Relaxed point defects in BP (F-43m)

Each is one defect in a periodic cell, named by the atoms that it adds and removes. Nearby atoms may have rearranged, and its site needn't be the most stable one. Unless it was free, the lattice is the bulk crystal's, which may come from another functional.

Os in place of one B atom (B26OsP27, charge -1), loosely relaxed in r2SCAN:
54
Lattice="-6.8055 0 6.8055 0 6.8055 6.8055 -6.8055 6.8055 0" pbc="T T T"
B -2.318 2.323 0.057
B -4.531 2.257 2.283
B -6.807 4.549 2.269
B -2.256 4.535 2.282
B -9.063 6.786 2.293
B -4.549 6.808 2.268
B -6.783 9.066 2.293
P -3.393 3.395 3.412
P -5.668 5.67 3.395
P -7.924 7.927 3.409
B -6.765 2.322 4.501
B -11.312 6.777 4.547
B -2.316 6.765 4.502
B -6.774 11.309 4.545
B -9.059 4.527 4.562
B -4.533 4.534 4.554
B -6.792 6.795 4.554
B -9.058 9.06 4.553
B -4.523 9.063 4.562
P -5.654 3.395 5.678
P -7.926 5.664 5.683
P -3.392 5.655 5.679
P -10.195 7.924 5.678
P -5.66 7.928 5.683
P -7.922 10.195 5.677
B -6.793 4.524 6.826
B -9.062 6.796 6.825
B -4.52 6.796 6.826
B -11.32 9.071 6.819
B -6.793 9.063 6.824
B -9.07 11.318 6.82
P -10.212 5.667 7.939
P -10.194 10.194 7.946
P -5.665 10.214 7.94
P -7.93 3.392 7.958
P -5.656 5.659 7.957
P -7.926 7.929 7.955
P -3.387 7.933 7.959
P -12.448 7.951 7.964
P -7.95 12.439 7.968
B -6.792 6.795 9.102
B -9.06 9.062 9.097
B -11.326 11.326 9.095
P -7.924 5.655 10.226
P -10.227 7.913 10.194
P -5.654 7.929 10.227
P -12.464 10.188 10.215
P -7.911 10.23 10.193
P -10.189 12.466 10.217
P -8.29 8.302 12.173
P -10.22 10.226 12.506
P -12.408 12.402 12.464
Os -6.994 6.984 13.369
B -11.335 11.335 13.602

Os in place of one B atom (B26OsP27, charge -3), loosely relaxed in r2SCAN:
54
Lattice="-6.8055 0 6.8055 0 6.8055 6.8055 -6.8055 6.8055 0" pbc="T T T"
B -4.487 4.501 0.015
B -6.813 4.563 2.271
B -9.047 6.8 2.272
P -3.395 3.412 3.396
P -5.668 5.684 3.387
P -7.927 7.946 3.387
B -6.811 2.325 4.515
B -11.294 6.803 4.518
B -6.797 6.815 4.547
B -9.066 4.548 4.551
B -4.534 4.55 4.551
B -9.061 9.078 4.551
P -5.665 3.408 5.667
P -7.937 5.677 5.669
P -3.389 5.683 5.667
P -10.206 7.945 5.668
P -5.657 7.952 5.67
P -7.93 10.221 5.665
B -9.11 2.329 6.823
B -6.799 4.544 6.819
B -9.069 6.813 6.82
B -4.524 6.817 6.82
B -11.338 9.082 6.822
B -6.795 9.087 6.818
B -9.061 11.354 6.821
P -7.937 3.399 7.941
P -10.216 5.676 7.938
P -5.66 5.681 7.946
P -7.935 7.949 7.945
P -3.379 7.955 7.937
P -10.199 10.218 7.932
P -5.657 10.233 7.94
P -12.481 7.945 7.955
P -7.92 12.492 7.954
B -9.047 4.568 9.075
B -11.354 6.831 9.077
B -6.797 6.815 9.101
B -13.588 9.068 9.078
B -9.068 9.086 9.094
B -4.547 9.062 9.075
B -11.332 11.348 9.094
P -7.938 5.673 10.229
P -10.214 7.938 10.195
P -5.656 7.956 10.229
P -12.474 10.204 10.197
P -7.925 10.233 10.196
P -10.186 12.496 10.194
B -9.106 6.824 11.325
B -13.587 11.306 11.322
B -11.334 9.082 11.356
P -8.161 8.192 12.326
P -12.249 12.254 12.332
P -10.202 10.219 12.486
Os -6.803 6.822 13.305

Os in place of one B atom (B26OsP27, charge -2, atomic moments summing to 0.5 μB), loosely relaxed in r2SCAN:
54
Lattice="-6.8055 0 6.8055 0 6.8055 6.8055 -6.8055 6.8055 0" pbc="T T T"
B -2.326 2.332 0.043
B -6.815 4.549 2.276
B -9.064 6.787 2.292
B -4.55 6.816 2.275
B -6.786 9.069 2.294
P -3.395 3.397 3.406
P -5.671 5.672 3.396
P -7.929 7.931 3.403
B -6.783 2.317 4.511
B -11.302 6.776 4.532
B -2.31 6.783 4.512
B -6.772 11.299 4.531
B -9.067 4.531 4.558
B -4.533 4.535 4.557
B -6.799 6.8 4.555
B -9.063 9.064 4.556
B -4.528 9.068 4.558
P -5.658 3.394 5.679
P -7.934 5.664 5.681
P -3.39 5.661 5.679
P -10.205 7.927 5.676
P -5.661 7.934 5.681
P -7.926 10.204 5.675
B -6.798 4.527 6.825
B -9.068 6.799 6.826
B -4.523 6.801 6.826
B -11.331 9.069 6.83
B -6.797 9.069 6.825
B -9.066 11.33 6.83
P -10.22 5.668 7.943
P -10.197 10.198 7.944
P -5.666 10.22 7.944
P -7.937 3.389 7.953
P -5.659 5.663 7.955
P -7.93 7.932 7.956
P -3.384 7.941 7.952
P -12.473 7.95 7.978
P -7.944 12.464 7.978
B -9.057 4.544 9.084
B -6.796 6.798 9.106
B -9.064 9.066 9.099
B -4.54 9.057 9.085
B -11.329 11.33 9.096
P -7.933 5.655 10.231
P -10.223 7.916 10.2
P -5.654 7.935 10.233
P -12.468 10.194 10.211
P -7.916 10.225 10.202
P -10.193 12.472 10.21
P -8.251 8.265 12.241
P -12.344 12.335 12.404
P -10.224 10.226 12.499
Os -6.924 6.92 13.33
B -11.324 11.323 13.608

Os in place of one B atom (B26OsP27, atomic moments summing to 0.6 μB), loosely relaxed in r2SCAN:
54
Lattice="-6.8055 0 6.8055 0 6.8055 6.8055 -6.8055 6.8055 0" pbc="T T T"
B -2.309 2.312 0.007
B -4.496 4.496 0.007
B -4.541 2.265 2.282
B -6.806 4.525 2.287
B -2.263 4.543 2.282
B -9.085 6.809 2.287
B -4.524 6.804 2.287
B -6.803 9.088 2.287
P -3.402 3.404 3.406
P -5.676 5.676 3.399
P -7.934 7.937 3.399
B -6.814 2.305 4.524
B -9.075 4.537 4.548
B -4.541 4.543 4.545
B -11.312 6.801 4.526
B -6.805 6.806 4.544
B -2.298 6.812 4.526
B -9.068 9.07 4.545
B -4.536 9.076 4.548
B -6.795 11.308 4.524
P -5.677 3.411 5.67
P -7.939 5.673 5.672
P -3.408 5.678 5.671
P -10.202 7.935 5.671
P -5.672 7.939 5.672
P -7.932 10.203 5.67
B -4.522 2.286 6.797
B -6.806 4.541 6.816
B -2.283 4.522 6.798
B -9.072 6.805 6.815
B -4.538 6.808 6.816
B -6.803 9.072 6.815
P -7.94 3.405 7.938
P -10.206 5.67 7.938
P -5.671 5.674 7.944
P -7.938 7.939 7.944
P -3.404 7.943 7.938
P -10.208 10.209 7.936
P -5.67 10.207 7.938
P -12.4 8.018 8.02
P -8.015 12.401 8.02
B -6.805 6.807 9.089
B -9.073 9.075 9.082
B -11.343 11.343 9.082
P -7.932 5.677 10.221
P -10.213 7.939 10.203
P -5.677 7.937 10.221
P -12.478 10.201 10.201
P -7.937 10.218 10.201
P -10.202 12.48 10.203
P -8.103 8.112 12.377
P -12.312 12.307 12.378
P -10.208 10.209 12.487
Os -6.803 6.806 13.512
